Relaxed point defects in C3Al10N6 (R3m)

Each is one defect in a periodic cell, named by the atoms that it adds and removes. Nearby atoms may have rearranged, and its site needn't be the most stable one. Unless it was free, the lattice is the bulk crystal's, which may come from another functional.

One N vacancy (Al120C36N71), relaxed in r2SCAN:
227
Lattice="9.5909 5.5373 0 -9.5909 -16.612 0 -3.197 -1.8458 -23.1895" pbc="T T T"
Al -7.982 -13.851 -22.255
Al -3.197 -11.056 -22.253
Al -4.784 -8.312 -22.255
Al -1.61 -8.312 -22.255
Al 0.001 -5.524 -22.255
Al -1.582 -2.778 -22.253
Al 1.588 -2.776 -22.255
Al 3.196 0.013 -22.255
Al 4.78 2.76 -22.252
Al -6.4 -11.071 -22.236
Al -3.197 -5.545 -22.236
Al 0.007 0.004 -22.236
N -7.988 -13.847 -20.396
C -6.394 -11.074 -20.363
N -3.196 -11.069 -20.395
N -4.79 -8.309 -20.396
N -1.603 -8.309 -20.396
C -3.197 -5.538 -20.363
N 0 -5.532 -20.396
N -1.593 -2.771 -20.395
N 1.593 -2.771 -20.396
C 0.001 0 -20.363
N 3.197 0.006 -20.396
N 4.791 2.766 -20.394
Al -6.395 -12.912 -19.797
Al -4.802 -10.156 -19.797
Al -1.591 -10.156 -19.796
Al -3.196 -7.376 -19.796
Al 0 -7.384 -19.813
Al -1.605 -4.618 -19.797
Al 1.605 -4.618 -19.796
Al 0.001 -1.837 -19.796
Al 3.197 -1.845 -19.813
Al 1.592 0.919 -19.795
Al 4.802 0.918 -19.797
Al 6.395 3.692 -19.812
N -6.395 -12.945 -17.887
N -4.774 -10.14 -17.887
N -1.618 -10.14 -17.885
N -3.196 -7.408 -17.886
N 0 -7.384 -17.915
N -1.578 -4.602 -17.887
N 1.578 -4.601 -17.886
N 0 -1.869 -17.885
N 3.196 -1.845 -17.915
N 1.619 0.935 -17.885
N 4.774 0.934 -17.887
N 6.395 3.692 -17.914
Al -6.394 -11.075 -17.401
Al -3.197 -5.537 -17.401
Al 0 0 -17.396
Al -7.988 -13.846 -17.338
Al -3.196 -11.07 -17.338
Al -4.791 -8.308 -17.341
Al -1.602 -8.309 -17.338
Al 0 -5.533 -17.341
Al -1.594 -2.77 -17.338
Al 1.594 -2.77 -17.338
Al 3.196 0.005 -17.338
Al 4.791 2.766 -17.341
N -6.394 -11.075 -15.474
N -3.197 -5.537 -15.474
N 0 0 -15.465
N -7.997 -13.842 -15.437
N -3.196 -11.079 -15.438
N -4.8 -8.303 -15.443
N -1.594 -8.305 -15.437
N 0 -5.543 -15.443
N -1.601 -2.766 -15.438
N 1.601 -2.765 -15.437
N 3.196 -0.004 -15.437
N 4.8 2.771 -15.444
Al -6.392 -12.913 -14.913
Al -4.802 -10.154 -14.913
Al -1.592 -10.155 -14.905
Al -3.199 -7.376 -14.913
Al 0 -7.382 -14.895
Al -1.604 -4.619 -14.913
Al 1.604 -4.619 -14.913
Al 0 -1.839 -14.905
Al 3.198 -1.847 -14.895
Al 1.592 0.919 -14.905
Al 4.802 0.921 -14.913
Al 6.393 3.691 -14.895
N -6.392 -12.917 -13.006
N -4.8 -10.152 -13.006
N -1.595 -10.154 -12.99
N -3.199 -7.379 -13.006
N 0 -7.38 -12.996
N -1.601 -4.618 -13.006
N 1.601 -4.618 -13.006
N 0 -1.841 -12.99
N 3.2 -1.847 -12.996
N 1.595 0.921 -12.99
N 4.8 0.923 -13.006
N 6.391 3.69 -12.996
Al -7.99 -13.835 -12.464
Al -6.394 -11.075 -12.453
Al -3.206 -11.077 -12.464
Al -4.793 -8.308 -12.456
Al -1.601 -8.298 -12.464
Al -3.197 -5.537 -12.453
Al 0 -5.534 -12.456
Al -1.605 -2.775 -12.464
Al 1.605 -2.775 -12.464
Al 3.205 -0.002 -12.464
Al 4.793 2.767 -12.456
Al 0 0 -12.443
N -7.988 -13.834 -10.562
N -3.207 -11.076 -10.562
N -4.792 -8.308 -10.551
N -1.603 -8.297 -10.562
N 0 -5.533 -10.551
N -1.604 -2.777 -10.562
N 1.604 -2.777 -10.562
N 3.207 -0.001 -10.562
N 4.791 2.766 -10.551
N -6.394 -11.075 -10.546
N -3.197 -5.537 -10.546
N 0 0 -10.504
Al -6.392 -12.919 -9.999
Al -4.797 -10.151 -9.999
Al -1.635 -10.131 -10.046
Al -3.199 -7.382 -9.999
Al 0 -7.379 -10.001
Al -1.598 -4.617 -9.999
Al 1.598 -4.617 -9.999
Al 0 -1.888 -10.046
Al 3.2 -1.848 -10.001
Al 1.635 0.944 -10.046
Al 4.797 0.924 -9.999
Al 6.39 3.689 -10.001
N -6.399 -12.917 -8.093
N -4.796 -10.158 -8.093
N -1.606 -10.148 -8.131
N -3.192 -7.38 -8.093
N 0 -7.386 -8.108
N -1.604 -4.612 -8.093
N 1.604 -4.612 -8.093
N 0 -1.854 -8.131
N 3.194 -1.844 -8.108
N 1.606 0.927 -8.131
N 4.796 0.917 -8.093
N 6.396 3.693 -8.108
Al 0 0 -7.919
Al -6.394 -11.075 -7.582
Al -3.197 -5.537 -7.582
Al -8 -13.845 -7.512
Al -3.192 -11.08 -7.512
Al -4.797 -8.305 -7.513
Al -1.591 -8.308 -7.512
Al 0 -5.539 -7.513
Al -1.601 -2.761 -7.512
Al 1.601 -2.761 -7.512
Al 3.192 -0.006 -7.512
Al 4.797 2.77 -7.513
N -6.394 -11.075 -5.614
N -3.197 -5.537 -5.614
C -8.009 -13.881 -5.526
C -3.156 -11.07 -5.526
C -4.792 -8.308 -5.529
C -1.582 -8.344 -5.526
C 0 -5.534 -5.529
C -1.574 -2.736 -5.526
C 1.574 -2.736 -5.526
C 3.156 0.004 -5.526
C 4.792 2.767 -5.529
Al -6.405 -12.91 -5.228
Al -4.799 -10.167 -5.229
Al -1.511 -10.202 -5.175
Al -3.186 -7.373 -5.229
Al 0 -7.382 -5.245
Al -1.613 -4.61 -5.229
Al 1.613 -4.61 -5.229
Al 3.198 -1.846 -5.245
Al 0 -1.745 -5.175
Al 1.511 0.872 -5.175
Al 4.799 0.908 -5.228
Al 6.393 3.691 -5.245
Al -8.004 -13.834 -3.381
Al -3.199 -11.089 -3.381
Al -4.805 -8.301 -3.39
Al -1.587 -8.297 -3.381
Al 0 -5.548 -3.39
Al -1.612 -2.763 -3.381
Al 1.612 -2.763 -3.381
Al 3.199 -0.015 -3.381
Al 4.805 2.774 -3.391
Al -6.394 -11.075 -3.179
Al -3.197 -5.537 -3.179
Al 0 0 -3.05
C -6.396 -12.923 -2.976
C -4.792 -10.152 -2.976
C -1.606 -10.147 -2.958
C -3.196 -7.386 -2.976
C 0 -7.382 -2.958
C -1.597 -4.612 -2.976
C 1.597 -4.612 -2.976
C 0 -1.855 -2.958
C 3.198 -1.847 -2.958
C 1.606 0.927 -2.958
C 4.792 0.923 -2.976
C 6.393 3.691 -2.958
Al -6.394 -12.948 -1.055
Al -4.771 -10.138 -1.055
Al -3.196 -7.41 -1.055
Al 0 -7.38 -1.071
Al -1.575 -4.6 -1.055
Al 1.575 -4.6 -1.055
Al 3.2 -1.847 -1.071
Al 4.772 0.936 -1.055
Al 6.391 3.69 -1.071
Al -1.636 -10.13 -1.031
Al 0 -1.889 -1.031
Al 1.637 0.945 -1.032
C -6.394 -11.075 -0.01
C -3.198 -11.085 -0.034
C -1.59 -8.299 -0.034
C 1.59 -8.299 -0.035
C -3.197 -5.537 -0.01
C 0 -5.545 -0.039
C 1.609 -2.765 -0.034
C 4.789 -2.764 -0.039
C 0 0 -0.014
C 3.199 -0.011 -0.035
C 4.803 2.773 -0.04
C 7.983 2.773 -0.034
